Relaxed crystal structures

Zr2Ti6Ta (P6/mmm), relaxed in r2SCAN:
{"group": "P6/mmm", "cell": {"a": 8.162, "c": 2.92}, "sites": [["Ta", "1a", 0, 0, 0], ["Zr", "2c", "1/3", "2/3", 0], ["Ti", "6k", 0.3216, 0, 0.5]]}

Zr2Ti6Ta (P3m1), relaxed in r2SCAN:
{"group": "P3m1", "cell": {"a": 4.739, "c": 8.726}, "sites": [["Ti", "1a", 0, 0, 0], ["Zr", "1a", 0, 0, 0.3273], ["Zr", "1a", 0, 0, 0.67], ["Ta", "1b", "1/3", "2/3", 0.1559], ["Ti", "1c", "2/3", "1/3", 0.1564], ["Ti", "1b", "1/3", "2/3", 0.4963], ["Ti", "1c", "2/3", "1/3", 0.4992], ["Ti", "1b", "1/3", "2/3", 0.8407], ["Ti", "1c", "2/3", "1/3", 0.8403]]}

Zr2Nb5C2 (P4/nmm), relaxed in r2SCAN:
{"group": "P4/nmm", "origin": 2, "cell": {"a": 3.337, "c": 25.939}, "sites": [["Zr", "2c", 0.25, 0.25, 0.0443], ["C", "2c", 0.25, 0.25, 0.9538], ["C", "2c", 0.25, 0.25, 0.1377], ["Zr", "2c", 0.25, 0.25, 0.8671], ["Nb", "2c", 0.25, 0.25, 0.2199], ["Nb", "2c", 0.25, 0.25, 0.7213], ["Nb", "2c", 0.25, 0.25, 0.3414], ["Nb", "2c", 0.25, 0.25, 0.5943], ["Nb", "2c", 0.25, 0.25, 0.4682]]}

Zr3Nb7C3 (P4/mmm), relaxed in r2SCAN:
{"group": "P4/mmm", "cell": {"a": 3.341, "c": 18.655}, "sites": [["Zr", "1a", 0, 0, 0], ["C", "1c", 0.5, 0.5, 0], ["C", "2g", 0, 0, 0.1277], ["Zr", "2h", 0.5, 0.5, 0.1218], ["Nb", "2g", 0, 0, 0.2416], ["Nb", "2h", 0.5, 0.5, 0.3242], ["Nb", "2g", 0, 0, 0.4116], ["Nb", "1d", 0.5, 0.5, 0.5]]}

ZrTi6Ta (P-6m2), relaxed in r2SCAN:
{"group": "P-6m2", "cell": {"a": 5.94, "c": 4.745}, "sites": [["Zr", "1c", "1/3", "2/3", 0], ["Ti", "3j", 0.8332, 0.1668, 0], ["Ta", "1f", "2/3", "1/3", 0.5], ["Ti", "3k", 0.1615, 0.8385, 0.5]]}

Zr5Nb9C4 (P4mm), relaxed in r2SCAN:
{"group": "P4mm", "cell": {"a": 3.333, "c": 26.399}, "sites": [["Zr", "1a", 0, 0, 0.0437], ["C", "1a", 0, 0, 0.9552], ["C", "1a", 0, 0, 0.1368], ["Zr", "1a", 0, 0, 0.8696], ["Zr", "1a", 0, 0, 0.2233], ["Nb", "1a", 0, 0, 0.3526], ["Nb", "1a", 0, 0, 0.4781], ["Nb", "1a", 0, 0, 0.6014], ["Nb", "1a", 0, 0, 0.7264], ["Zr", "1b", 0.5, 0.5, 0.9565], ["C", "1b", 0.5, 0.5, 0.0461], ["C", "1b", 0.5, 0.5, 0.8652], ["Zr", "1b", 0.5, 0.5, 0.1307], ["Nb", "1b", 0.5, 0.5, 0.2929], ["Nb", "1b", 0.5, 0.5, 0.415], ["Nb", "1b", 0.5, 0.5, 0.54], ["Nb", "1b", 0.5, 0.5, 0.665], ["Nb", "1b", 0.5, 0.5, 0.7843]]}

Zr3Nb11C4 (P4mm), relaxed in r2SCAN:
{"group": "P4mm", "cell": {"a": 3.312, "c": 25.933}, "sites": [["Zr", "1a", 0, 0, 0.0443], ["C", "1a", 0, 0, 0.9526], ["C", "1a", 0, 0, 0.1332], ["Zr", "1a", 0, 0, 0.8667], ["Nb", "1a", 0, 0, 0.2148], ["Nb", "1a", 0, 0, 0.3366], ["Nb", "1a", 0, 0, 0.4642], ["Nb", "1a", 0, 0, 0.5915], ["Nb", "1a", 0, 0, 0.7194], ["Zr", "1b", 0.5, 0.5, 0.9559], ["C", "1b", 0.5, 0.5, 0.0465], ["C", "1b", 0.5, 0.5, 0.8613], ["Nb", "1b", 0.5, 0.5, 0.129], ["Nb", "1b", 0.5, 0.5, 0.274], ["Nb", "1b", 0.5, 0.5, 0.4013], ["Nb", "1b", 0.5, 0.5, 0.5284], ["Nb", "1b", 0.5, 0.5, 0.6563], ["Nb", "1b", 0.5, 0.5, 0.7789]]}
